Relaxed structures from a DFT study of interstitial O in amorphous In-Ga oxide (In:Ga = 2:1)

They can include metastable forms and reference structures, such as a clean host or a free molecule. Learned potentials proposed many of the starting structures, and made any amorphous part.

A periodic cell (Ga24In48O109, charge -2), relaxed in r2SCAN:
181
Lattice="13.1928 0 0 0 13.1928 0 0 0 13.1928" pbc="T T T"
O 4.511 10.563 0.083
In 11.176 11.975 0.131
O 9.277 3.195 0.156
In 8.175 9.255 0.224
O 3.955 2.768 0.274
In 0.898 6.846 0.318
O 12.244 8.037 0.338
In 4.586 7.13 0.398
In 2.991 12.004 0.429
Ga 0.305 1.698 0.522
In 0.549 9.872 0.561
O 6.596 2.608 0.651
In 8.006 12.335 0.748
O 9.604 0.474 0.864
O 6.568 8.027 0.852
O 1.688 0.398 1.192
Ga 10.712 4.322 1.182
Ga 10.608 7.527 1.161
O 5.471 5.423 1.301
In 7.452 6.119 1.31
O 4.525 0.205 1.419
Ga 5.208 3.669 1.354
O 1.409 2.991 1.503
O 12.295 0.722 1.614
O 7.195 10.629 1.64
O 9.638 5.925 1.69
In 8.386 2.147 1.832
In 5.261 9.704 1.845
O 12.191 11.026 1.757
O 3.812 8.24 1.905
O 9.377 8.962 1.935
O 1.895 10.888 1.967
O 12.263 5.13 2.129
In 3.056 1.641 2.265
O 1.023 7.655 2.25
O 7.325 0.293 2.446
O 10.342 2.902 2.378
Ga 0.428 4.012 2.663
In 0.466 12.582 2.683
O 4.34 3.212 2.944
O 11.273 7.726 2.936
In 10.982 9.883 3.047
O 4.4 11.253 3.009
Ga 5.567 12.745 2.977
Ga 11.432 1.596 3.176
O 7.327 3.168 3.337
O 7.432 6.417 3.331
O 1.517 5.153 3.606
In 2.641 7.711 3.609
In 12.925 6.672 3.682
In 7.968 9.814 3.66
O 9.459 11.272 3.655
O 12.771 2.813 3.754
In 9.572 6.433 3.786
O 6.037 8.92 3.816
Ga 2.689 10.866 3.762
O 2.108 0.874 4.012
O 4.801 0.865 4.049
O 4.198 6.385 4.051
Ga 5.907 7.032 4.127
O 12.343 0.231 4.25
Ga 5.751 2.512 4.246
O 6.638 11.726 4.272
O 9.773 1.378 4.352
O 1.027 11.443 4.364
In 8.361 12.943 4.405
O 9.506 4.536 4.547
In 3.288 4.575 4.655
Ga 8.562 2.935 4.765
O 9.067 8.185 4.825
O 3.167 9.378 4.753
O 11.824 9.764 4.902
O 1.022 7.474 5.126
Ga 3.383 0.388 5.333
O 7.121 1.594 5.287
In 0.603 1.863 5.308
O 5.228 3.931 5.29
O 11.389 6.405 5.258
In 5.381 10.424 5.38
In 12.475 11.619 5.524
O 3.55 11.754 5.486
O 2.295 3.15 5.797
O 6.383 6.9 5.93
In 10.932 4.472 6.026
O 7.438 9.761 6.047
In 10.815 8.391 6.173
Ga 7.81 7.977 6.3
O 12.09 2.68 6.401
O 9.24 2.96 6.516
O 8.749 12.893 6.518
In 10.38 1.128 6.565
O 4.346 1.186 6.707
O 1.681 0.75 6.818
In 5.503 5.123 6.927
O 3.548 5.986 6.894
Ga 0.798 7.511 6.92
In 2.502 10.5 6.901
In 6.398 0.693 7.02
O 11.845 12.96 6.981
O 4.605 9.672 7.199
O 0.48 11.014 7.236
O 10.41 10.195 7.323
O 6.311 11.82 7.275
Ga 2.922 2.254 7.4
O 9.178 7.557 7.455
In 8.444 11.037 7.48
O 12.331 8.11 7.675
O 2.079 8.584 7.744
O 0.669 5.917 7.862
In 4.021 7.767 7.892
O 4.142 3.686 8.031
O 7.211 4.714 7.964
O 10.991 4.745 8.063
In 0.389 12.934 8.22
O 1.4 3.086 8.439
In 12.239 3.078 8.5
In 8.657 3.226 8.516
In 2.401 4.969 8.513
Ga 5.121 11.086 8.512
O 3.379 11.748 8.464
O 10.266 1.821 8.645
In 12.102 10.089 8.579
O 7.091 1.739 8.662
O 5.798 7.051 8.701
In 12.184 6.168 9.143
O 7.951 9.668 9.093
Ga 9.23 8.165 9.205
O 12.729 1.322 9.44
O 3.388 1.473 9.45
Ga 6.985 5.652 9.538
O 2.98 6.801 9.703
O 12.153 11.907 9.673
O 8.912 12.252 9.778
O 5.607 12.496 9.832
In 4.794 3.029 9.871
O 0.616 9.91 9.915
Ga 3.434 12.869 9.947
In 10.763 0.304 9.989
O 4.879 9.923 9.974
O 10.5 6.989 10.061
O 1.503 12.83 10.096
In 1.409 1.889 10.205
O 12.593 4.27 10.224
O 7.936 7.138 10.24
O 10.296 9.549 10.158
O 8.447 4.406 10.263
In 6.276 8.45 10.297
In 7.366 0.483 10.366
O 5.602 4.885 10.526
In 1.662 8.255 10.495
O 3.046 4.164 10.632
O 13.063 7.249 10.745
Ga 8.828 10.631 10.697
Ga 4.044 5.89 11.016
Ga 0.353 11.428 10.976
O 9.003 1.602 11.249
O 6.092 2.113 11.19
In 9.345 6.012 11.547
O 4.989 7.412 11.589
In 11.536 8.5 11.55
O 7.266 9.93 11.607
In 5.459 11.237 11.605
O 3.88 12.908 11.806
O 11.412 0.337 11.98
In 7.652 3.379 11.988
Ga 12.355 4.269 12.005
O 1.23 2.192 12.165
O 12.195 10.479 12.172
O 6.755 12.846 12.371
O 1.317 11.443 12.53
O 7.694 5.387 12.631
O 1.727 8.504 12.587
Ga 10.285 1.69 12.71
In 2.368 3.89 12.71
O 10.97 5.279 12.678
O 3.133 5.868 12.749
O 9.678 7.878 12.684
O 9.318 11.086 12.68
In 5.216 1.117 12.843
O 0.608 4.974 12.854
O 11.908 2.793 13.097

A periodic cell (Ga24In48O109, charge -2), relaxed in HSE06:
181
Lattice="13.1928 0 0 0 13.1928 0 0 0 13.1928" pbc="T T T"
O 4.519 10.581 0.085
In 11.159 11.958 0.1
O 9.272 3.2 0.185
In 8.171 9.253 0.231
O 3.948 2.775 0.259
In 0.812 6.842 0.377
In 4.604 7.096 0.416
O 12.213 8.057 0.356
In 2.993 12.006 0.418
Ga 0.297 1.711 0.505
In 0.541 9.901 0.527
O 6.594 2.597 0.655
In 7.996 12.326 0.759
O 9.574 0.481 0.86
O 6.582 8.012 0.854
O 1.675 0.392 1.173
Ga 10.694 4.321 1.184
Ga 10.586 7.539 1.184
Ga 5.205 3.655 1.343
O 5.496 5.403 1.318
In 7.465 6.117 1.305
O 4.511 0.22 1.42
O 1.398 2.989 1.485
O 12.295 0.732 1.599
O 7.183 10.616 1.637
O 9.64 5.928 1.709
O 12.168 11.028 1.733
In 8.384 2.132 1.836
In 5.251 9.696 1.835
O 3.837 8.21 1.912
O 9.377 8.963 1.938
O 1.882 10.889 1.934
O 12.27 5.132 2.115
In 3.038 1.634 2.239
O 1.028 7.612 2.286
O 10.341 2.896 2.386
O 7.32 0.271 2.458
In 0.445 12.58 2.647
Ga 0.423 4.005 2.653
O 4.336 3.184 2.93
O 11.272 7.736 2.951
In 10.97 9.893 3.046
O 4.391 11.25 2.989
Ga 5.562 12.736 2.978
Ga 11.436 1.593 3.172
O 7.435 6.405 3.323
O 7.341 3.12 3.36
O 1.531 5.122 3.586
In 2.654 7.684 3.617
O 9.428 11.257 3.641
O 12.775 2.809 3.749
In 12.915 6.671 3.696
In 7.954 9.804 3.659
Ga 2.678 10.856 3.736
In 9.565 6.423 3.802
O 6.041 8.9 3.808
O 2.126 0.9 4.007
O 4.82 0.85 4.065
O 4.2 6.359 4.076
Ga 5.913 7.012 4.127
O 12.353 0.227 4.222
Ga 5.772 2.48 4.262
O 1.022 11.451 4.312
O 6.621 11.705 4.281
O 9.771 1.362 4.362
In 8.351 12.923 4.419
In 3.306 4.505 4.557
O 9.497 4.532 4.574
O 3.191 9.372 4.699
Ga 8.582 2.91 4.778
O 9.066 8.177 4.828
O 11.788 9.807 4.906
O 1.029 7.44 5.125
Ga 3.383 0.382 5.32
O 7.127 1.57 5.326
In 0.61 1.881 5.299
O 5.216 3.904 5.28
O 11.381 6.396 5.251
In 5.351 10.387 5.347
In 12.508 11.637 5.505
O 3.531 11.745 5.479
O 2.294 3.167 5.781
O 6.395 6.874 5.924
In 10.933 4.466 6.029
O 7.419 9.744 6.044
In 10.813 8.399 6.171
Ga 7.806 7.966 6.298
O 12.092 2.683 6.402
O 9.248 2.949 6.535
O 8.813 12.843 6.493
In 10.38 1.119 6.578
O 4.323 1.178 6.71
O 1.668 0.773 6.809
In 5.48 5.104 6.907
Ga 0.823 7.519 6.92
In 2.53 10.534 6.943
In 6.358 0.699 7.042
O 3.584 6.013 6.986
O 11.867 12.97 6.954
O 4.617 9.696 7.197
O 0.504 11.04 7.222
O 6.355 11.843 7.312
Ga 2.911 2.279 7.379
O 10.413 10.167 7.358
In 8.447 11.011 7.447
O 9.174 7.575 7.456
O 12.349 8.128 7.643
O 2.11 8.609 7.689
O 0.698 5.961 7.917
In 4.034 7.8 7.936
O 4.137 3.669 8.032
O 7.174 4.705 7.963
O 11.037 4.758 8.044
In 0.389 12.954 8.201
O 1.405 3.1 8.442
In 12.239 3.083 8.5
In 8.627 3.211 8.518
In 2.415 4.984 8.533
Ga 5.156 11.098 8.521
O 3.417 11.762 8.478
In 12.139 10.087 8.554
O 7.112 1.711 8.662
O 10.264 1.815 8.659
O 5.817 7.111 8.723
O 7.971 9.699 9.096
In 12.185 6.171 9.153
Ga 9.232 8.179 9.205
O 12.735 1.326 9.426
O 3.389 1.488 9.486
Ga 6.975 5.672 9.521
O 2.973 6.857 9.739
O 12.174 11.899 9.65
In 4.766 3.06 9.892
O 0.648 9.9 9.892
O 8.932 12.286 9.851
O 5.614 12.514 9.856
In 10.782 0.287 9.972
O 4.922 9.943 9.98
Ga 3.453 12.885 9.956
O 10.49 6.984 10.051
O 1.511 12.834 10.068
In 1.41 1.885 10.192
O 12.565 4.276 10.225
O 8.43 4.411 10.246
O 7.94 7.146 10.239
O 10.286 9.544 10.187
In 6.287 8.456 10.332
In 7.365 0.496 10.385
O 5.58 4.917 10.498
O 3.032 4.2 10.61
In 1.629 8.24 10.555
O 13.018 7.279 10.749
Ga 8.825 10.635 10.691
Ga 0.381 11.421 10.94
Ga 4.05 5.926 11.021
O 6.075 2.138 11.191
O 8.955 1.65 11.279
In 9.341 6.012 11.534
O 5.001 7.432 11.619
In 11.504 8.505 11.568
O 7.276 9.939 11.617
In 5.469 11.248 11.612
O 3.886 12.91 11.814
O 11.362 0.33 11.968
In 7.665 3.375 11.988
Ga 12.349 4.273 12.006
O 1.222 2.216 12.144
O 12.212 10.484 12.155
O 6.75 12.854 12.389
O 1.352 11.421 12.486
O 7.713 5.373 12.635
O 1.678 8.467 12.63
Ga 10.261 1.692 12.712
In 2.366 3.904 12.686
O 10.955 5.267 12.675
O 3.184 5.837 12.747
O 9.666 7.868 12.695
O 9.313 11.077 12.716
In 5.215 1.122 12.841
O 0.616 5.001 12.822
O 11.902 2.785 13.075
